Relaxed surfaces of Zr4N (P2/m)

Miller indices refer to the conventional cell with roughly a = 7.7 Å, b = 3.3 Å, c = 7.7 Å, beta = 94.4°. A slab's termination, or an adsorbate's site, needn't be the most stable one. Unless it was free, the lattice is the bulk crystal's, which may come from another functional.

A (100) slab (4 N and 16 Zr atoms), relaxed in r2SCAN:
20
Lattice="3.2735 0 0 0 7.6485 0 0 0 29.987" pbc="T T F"
Zr 0 5.689 7.832
Zr 1.637 3.331 8.913
Zr 1.637 0.139 9.603
Zr 0 5.365 10.874
N 1.637 3.81 11.108
N 0 0.012 11.16
Zr 0 2.273 11.375
Zr 1.637 7.465 12.659
Zr 1.637 4.195 13.371
Zr 0 1.834 14.763
Zr 0 6.328 15.224
Zr 1.637 3.967 16.616
Zr 1.637 0.697 17.328
Zr 0 5.889 18.611
N 0 0.501 18.827
N 1.637 4.353 18.879
Zr 0 2.797 19.113
Zr 1.637 0.374 20.384
Zr 1.637 4.831 21.074
Zr 0 2.473 22.155

A (10-2) slab (6 N and 24 Zr atoms), relaxed in r2SCAN:
30
Lattice="3.2735 0 0 0 16.8191 0 0 0 24.6727" pbc="T T F"
Zr 0 7.602 7.636
Zr 1.637 10.262 7.608
Zr 1.637 1.571 8.421
Zr 0 4.445 8.579
N 0 0.118 8.651
N 1.637 8.418 8.845
Zr 1.637 15.483 9.164
Zr 0 12.389 9.275
Zr 1.637 6.53 10.162
Zr 0 9.277 10.181
Zr 0 0.691 10.991
Zr 1.637 3.447 11.132
Zr 0 14.258 11.76
Zr 1.637 11.417 11.875
N 1.637 1.506 12.336
N 0 9.915 12.336
Zr 1.637 8.413 12.797
Zr 0 5.572 12.913
Zr 1.637 16.384 13.541
Zr 0 2.32 13.681
Zr 0 10.553 14.492
Zr 1.637 13.3 14.51
Zr 0 7.441 15.398
Zr 1.637 4.347 15.509
N 1.637 11.412 15.827
N 0 2.893 16.022
Zr 0 15.386 16.093
Zr 1.637 1.44 16.252
Zr 0 12.228 17.037
Zr 1.637 9.568 17.065

A (001) slab (4 N and 16 Zr atoms), relaxed in r2SCAN with the first 8 atoms held:
20
Lattice="3.2735 0 0 0 7.7475 0 0 0 28.9445" pbc="T T F"
N 1.637 7.494 11.579
Zr 1.637 5.217 11.802
Zr 0 7.62 13.126
Zr 0 3.234 13.813
Zr 1.637 5.724 15.132
N 0 7.24 15.395
Zr 1.637 1.01 15.658
Zr 0 3.499 16.977
Zr 1.637 6.187 7.638
N 0 7.746 7.663
Zr 1.637 1.426 7.969
Zr 0 3.992 9.46
Zr 0 7.354 10.018
Zr 1.637 2.005 11.32
Zr 0 6.889 17.668
Zr 1.637 1.546 18.979
N 1.637 7.016 19.284
Zr 1.637 4.712 19.375
Zr 0 7.17 20.702
Zr 0 2.817 21.219

A (10-1) slab (6 N and 24 Zr atoms), relaxed in r2SCAN with the first 15 atoms held:
30
Lattice="3.2735 0 0 0 10.5198 0 0 0 31.7757" pbc="T T F"
Zr 0 3.802 12.202
Zr 0 9.093 12.222
Zr 1.637 1.188 13.035
Zr 1.637 6.423 13.12
N 0 5.187 14.04
Zr 1.637 3.952 14.959
Zr 1.637 9.187 15.045
Zr 0 1.282 15.857
Zr 0 6.573 15.877
N 1.637 7.781 16.85
Zr 0 3.76 17.843
Zr 0 8.99 17.823
Zr 1.637 1.09 18.741
Zr 1.637 6.375 18.655
N 0 10.375 19.66
Zr 1.637 1.214 7.658
N 0 10.48 8.31
Zr 1.637 9.296 9.329
Zr 1.637 3.919 9.4
Zr 0 1.328 10.29
Zr 0 6.48 10.377
N 1.637 2.595 11.217
Zr 1.637 3.857 20.63
Zr 1.637 9.126 20.634
Zr 0 1.243 21.46
Zr 0 6.419 21.533
N 1.637 2.475 22.458
Zr 0 3.667 23.321
Zr 0 9.094 23.365
Zr 1.637 1.079 24.17

A (20-1) slab (12 N and 48 Zr atoms), relaxed in r2SCAN:
60
Lattice="3.2735 0 0 0 33.3651 0 0 0 25.6326" pbc="T T F"
Zr 0 5.289 7.693
Zr 1.637 7.931 7.949
Zr 0 21.6 8.017
Zr 1.637 24.235 8.04
N 1.637 4.322 8.518
Zr 0 13.553 8.905
Zr 1.637 27.48 8.917
Zr 0 30.123 8.889
Zr 1.637 10.917 8.956
N 0 6.915 9.112
N 0 23.435 9.27
Zr 1.637 19.499 9.803
Zr 1.637 2.747 9.866
Zr 0 16.671 9.874
Zr 0 33.277 9.887
Zr 1.637 5.887 10.302
Zr 1.637 22.56 10.549
Zr 0 8.717 10.566
Zr 0 25.336 10.551
N 1.637 26.839 11.049
N 1.637 10.205 11.086
Zr 1.637 14.43 11.485
Zr 1.637 31.04 11.48
Zr 0 11.68 11.599
Zr 0 28.304 11.571
Zr 0 20.395 12.347
Zr 1.637 0.958 12.405
Zr 1.637 17.661 12.391
Zr 0 3.723 12.459
N 0 13.583 12.821
N 0 30.211 12.811
Zr 0 6.706 13.174
Zr 1.637 9.47 13.227
Zr 1.637 26.132 13.242
Zr 0 23.398 13.285
Zr 0 32.113 14.033
Zr 0 15.489 14.061
Zr 1.637 29.363 14.147
Zr 1.637 12.753 14.152
N 1.637 0.223 14.546
N 1.637 16.954 14.584
Zr 0 1.712 15.066
Zr 0 18.458 15.082
Zr 1.637 21.233 15.084
Zr 1.637 4.541 15.331
Zr 0 10.517 15.745
Zr 1.637 7.682 15.767
Zr 1.637 24.295 15.829
Zr 0 27.123 15.758
N 0 20.359 16.363
N 0 3.513 16.521
Zr 0 13.671 16.743
Zr 1.637 16.313 16.716
Zr 0 30.241 16.728
Zr 1.637 32.876 16.677
N 1.637 6.106 17.114
Zr 1.637 19.558 17.593
Zr 0 22.194 17.615
Zr 1.637 2.498 17.684
Zr 0 5.139 17.939

A (111) slab (8 N and 32 Zr atoms), relaxed in r2SCAN:
40
Lattice="8.3196 0 0 -0.8159 8.371 0 0 0 24.8264" pbc="T T F"
Zr 5.837 0.856 7.695
Zr 6.693 6.594 7.75
Zr 3.014 2.322 7.834
Zr 1.149 5.158 7.755
N 4.636 7.165 8.244
N 0.499 7.106 8.271
Zr 0.424 0.711 8.937
Zr 4.122 5.08 8.923
Zr 7.138 3.684 9.021
Zr 2.572 7.794 8.966
Zr 4.622 2.1 10.319
Zr 1.753 3.546 10.292
Zr 5.438 7.768 10.348
Zr 0.018 6.361 10.406
N 0.021 0.009 11.035
N 3.349 8.352 11.032
Zr 2.112 0.572 11.744
Zr 7.529 1.98 11.749
Zr 5.83 4.768 11.651
Zr 3.004 6.236 11.723
Zr 4.92 0.583 13.083
Zr 3.211 3.29 13.103
Zr 7.006 7.545 13.077
Zr 0.386 4.757 13.176
N 7.01 1.146 13.792
N 2.866 1.174 13.794
Zr 6.198 3.165 14.421
Zr 0.778 1.758 14.478
Zr 4.463 5.98 14.534
Zr 1.594 7.425 14.507
Zr 7.397 5.841 15.805
Zr 6.607 0.444 15.889
Zr 3.643 1.731 15.861
Zr 2.093 4.446 15.904
N 1.58 2.36 16.583
N 5.716 2.419 16.555
Zr 3.202 7.204 16.993
Zr 1.195 0.299 17.132
Zr 7.843 2.932 17.077
Zr 5.066 4.367 17.071
